Relaxed structures from a DFT study of O on As's site in free-standing monolayer arsenene (buckled honeycomb)

They can include metastable forms and reference structures, such as a clean host or a free molecule. Learned potentials proposed many of the starting structures, and made any amorphous part.

A slab (As71O, charge -1), relaxed in HSE06:
72
Lattice="21.3954 0 0 -10.6977 18.5289 0 0 0 17" pbc="T T F"
As -6.881 18.382 7.479
As 7.152 0.027 7.844
As 10.739 0.008 7.93
As -3.554 12.31 7.944
As -5.364 15.406 7.852
As -1.771 15.431 7.871
As 14.308 0.011 8.034
As 5.293 3.094 7.967
As 8.907 3.079 7.988
As -1.772 9.221 8.046
As 0.032 12.323 7.981
As -7.128 12.363 8.005
As 1.824 15.425 7.975
As 12.447 15.484 7.976
As 17.847 0.014 8.123
As 12.473 3.101 8.054
As 16.028 3.111 8.126
As -0.005 6.154 8.127
As 7.116 6.152 8.076
As 10.688 6.187 8.088
As 14.245 6.188 8.123
As 17.8 6.181 8.131
As 1.806 9.217 8.102
As 5.338 9.22 8.122
As 8.916 9.265 8.102
As 12.467 9.269 8.096
As 16.031 9.266 8.068
As 3.607 12.328 8.076
As 7.165 12.383 8.124
As 10.712 12.378 8.086
As 5.402 15.443 8.098
As 0.135 0.239 8.19
As 1.641 2.85 8.189
As 19.563 3.116 8.18
As 3.481 6.046 8.163
As 8.985 15.578 8.166
As 5.257 0.921 9.11
As -7.084 16.604 9.115
O 1.229 1.349 9.163
As -3.584 16.481 9.181
As 8.947 0.989 9.291
As -5.298 13.375 9.306
As -1.78 13.396 9.274
As -0.01 16.462 9.266
As 12.478 1.005 9.361
As 7.099 4.047 9.365
As 10.655 4.094 9.401
As -3.546 10.307 9.376
As -0.003 10.294 9.393
As 14.261 10.341 9.415
As 1.784 13.382 9.363
As 12.524 13.445 9.379
As 3.563 16.473 9.384
As 16.041 1.032 9.455
As 19.602 1.048 9.516
As 3.522 3.918 9.477
As -0.021 4.115 9.518
As 14.22 4.116 9.467
As 17.777 4.146 9.521
As 5.322 7.121 9.463
As -1.788 7.207 9.462
As 1.756 7.181 9.51
As 8.892 7.192 9.45
As 12.454 7.219 9.47
As 16.024 7.241 9.474
As 3.567 10.282 9.466
As 7.139 10.288 9.466
As 10.696 10.318 9.457
As 5.358 13.387 9.465
As 8.972 13.447 9.469
As 7.138 16.506 9.508
As 10.847 16.609 9.482

A slab (As71O, charge +1), relaxed in rev-vdW-DF2:
72
Lattice="21.5585 0 0 -10.7793 18.6702 0 0 0 17" pbc="T T F"
As 0.143 0.082 7.748
As 3.449 0.082 7.745
As 1.797 2.947 7.747
As 8.971 3.106 7.748
As 12.576 3.101 7.731
As 10.77 6.219 7.717
As 14.382 6.218 7.715
As -5.38 9.34 7.733
As 8.973 9.341 7.741
As 12.575 9.346 7.719
As 5.397 3.117 7.764
As 16.182 3.105 7.75
As 19.755 3.116 7.766
As -3.581 6.216 7.751
As 0.065 6.175 7.815
As 3.53 6.175 7.817
As 7.175 6.217 7.754
As -1.765 9.323 7.819
As 5.359 9.323 7.827
As -7.188 12.46 7.752
As -3.588 12.479 7.816
As 7.182 12.479 7.828
As 10.779 12.46 7.758
As 12.575 15.549 7.768
As -5.401 15.638 7.81
As 8.993 15.637 7.82
As -3.667 18.639 7.807
As -0.025 18.649 7.813
As 3.62 18.649 7.817
As 7.261 18.638 7.815
As 1.798 9.329 7.869
As 0.003 12.447 7.878
As 3.593 12.447 7.884
As -1.801 15.561 7.86
As 1.798 15.555 7.877
As 5.396 15.56 7.87
O 1.797 1.037 8.51
As 10.782 4.15 9.124
As 14.369 4.15 9.125
As 8.987 7.261 9.131
As 12.576 7.26 9.101
As 16.166 7.262 9.126
As 10.781 10.368 9.133
As 14.373 10.369 9.128
As 5.274 1.064 9.176
As 8.933 1.059 9.176
As 12.575 1.061 9.173
As 16.218 1.06 9.181
As 19.879 1.064 9.181
As 0.035 4.034 9.181
As 3.559 4.034 9.18
As 7.195 4.152 9.161
As 17.957 4.153 9.162
As -1.792 7.206 9.182
As 5.385 7.205 9.187
As -3.613 10.361 9.176
As 7.207 10.36 9.186
As -5.433 13.516 9.179
As 9.028 13.516 9.19
As 12.577 13.475 9.166
As -3.614 16.608 9.247
As -7.266 16.683 9.178
As 10.862 16.683 9.183
As 1.796 7.236 9.256
As -0.009 10.358 9.262
As 3.601 10.358 9.268
As -1.813 13.485 9.258
As 1.796 13.485 9.285
As 5.406 13.485 9.269
As -0.009 16.61 9.256
As 3.601 16.611 9.262
As 7.207 16.609 9.258

A slab (As71O, net moment 1 μB), relaxed in rev-vdW-DF2:
72
Lattice="21.5585 0 0 -10.7793 18.6702 0 0 0 17" pbc="T T F"
As -6.912 18.512 7.63
As 14.389 0.006 7.906
As 17.968 0.011 7.935
As 0.088 0.231 7.933
As 1.64 2.92 7.934
As 5.354 3.087 7.876
As 8.967 3.103 7.896
As 12.555 3.123 7.905
As 16.139 3.136 7.929
As -0.008 6.217 7.937
As 7.158 6.204 7.925
As 10.753 6.233 7.92
As 14.344 6.24 7.925
As 17.929 6.238 7.93
As -1.794 9.318 7.909
As 8.969 9.343 7.933
As 16.149 9.348 7.907
As 12.555 9.354 7.921
As -3.58 12.433 7.877
As 0.028 12.423 7.901
As -7.186 12.465 7.898
As 10.782 12.481 7.925
As -5.351 15.536 7.853
As -1.765 15.54 7.865
As 1.83 15.546 7.9
As -8.979 15.602 7.877
As -3.554 18.647 7.852
As 0.018 18.665 7.875
As 19.695 3.151 7.95
As 3.509 6.105 7.985
As 1.813 9.3 7.957
As 5.366 9.3 7.97
As 3.621 12.43 7.953
As 7.205 12.485 7.97
As 5.429 15.562 7.955
As 9.043 15.69 7.985
O 1.365 1.286 8.819
As 5.367 0.976 9.202
As -7.145 16.646 9.203
As -3.568 16.582 9.25
As 9.009 1.023 9.278
As 12.576 1.037 9.286
As 16.163 1.057 9.315
As 19.749 1.075 9.332
As 3.508 3.952 9.328
As -0.039 4.141 9.333
As 7.151 4.111 9.291
As 10.751 4.147 9.3
As 14.334 4.162 9.315
As 17.907 4.182 9.344
As 5.352 7.181 9.341
As -1.817 7.256 9.318
As 8.954 7.258 9.319
As 12.546 7.278 9.315
As 16.138 7.287 9.316
As -3.593 10.372 9.288
As -0.004 10.357 9.311
As 7.189 10.371 9.342
As 10.767 10.398 9.32
As 14.359 10.398 9.301
As -5.364 13.469 9.279
As -1.783 13.473 9.27
As 1.804 13.48 9.31
As 12.591 13.534 9.292
As 9.032 13.556 9.341
As 0.017 16.59 9.268
As 3.604 16.607 9.308
As 10.907 16.768 9.328
As 1.764 7.229 9.37
As 3.589 10.36 9.362
As 5.398 13.494 9.361
As 7.197 16.64 9.368

A slab (As71O, charge -1), relaxed in rev-vdW-DF2:
72
Lattice="21.5585 0 0 -10.7793 18.6702 0 0 0 17" pbc="T T F"
As -6.949 18.537 7.536
As -1.809 15.565 7.828
As 7.174 0.026 7.866
As 10.792 0.015 7.855
As 14.41 0.01 7.893
As 12.553 3.131 7.94
As -1.787 9.298 7.904
As 16.143 9.349 7.948
As -3.602 12.429 7.864
As 0.019 12.427 7.869
As 1.823 15.549 7.864
As -5.418 15.557 7.87
As 17.991 0.008 7.99
As 5.34 3.114 7.971
As 8.962 3.107 7.955
As 16.146 3.136 7.966
As 19.725 3.133 8.035
As 0.006 6.195 7.999
As 7.169 6.2 8.043
As 10.76 6.242 8.024
As 14.34 6.245 7.997
As 17.935 6.234 7.971
As 1.822 9.286 7.986
As 5.382 9.29 8.045
As 12.553 9.346 8.027
As 3.631 12.423 7.963
As -7.191 12.471 7.962
As 7.222 12.475 8.044
As 10.793 12.474 8.044
As -9.007 15.603 7.97
As 5.444 15.559 7.978
As 0.147 0.222 8.103
As 1.679 2.871 8.111
As 3.513 6.092 8.093
As 8.983 9.336 8.051
As 9.055 15.691 8.087
O 1.247 1.348 9.118
As 5.289 0.948 9.187
As -1.795 13.49 9.224
As -3.605 16.605 9.226
As -0.003 16.592 9.219
As -7.159 16.733 9.187
As 9.028 1.008 9.294
As 12.579 1.018 9.272
As 16.16 1.046 9.331
As -1.807 7.263 9.34
As -3.574 10.381 9.283
As -0.011 10.371 9.293
As -5.342 13.464 9.302
As 1.791 13.487 9.276
As 3.588 16.605 9.284
As 19.752 1.064 9.423
As -0.028 4.139 9.427
As 7.161 4.091 9.381
As 10.752 4.126 9.36
As 14.337 4.148 9.356
As 17.913 4.179 9.385
As 1.753 7.243 9.433
As 5.353 7.192 9.436
As 8.963 7.253 9.435
As 12.56 7.271 9.415
As 16.154 7.293 9.361
As 3.582 10.369 9.391
As 7.184 10.374 9.428
As 10.777 10.394 9.436
As 14.379 10.41 9.367
As 5.387 13.496 9.387
As 12.612 13.539 9.385
As 9.024 13.551 9.435
As 7.178 16.642 9.425
As 3.529 3.966 9.464
As 10.903 16.742 9.459
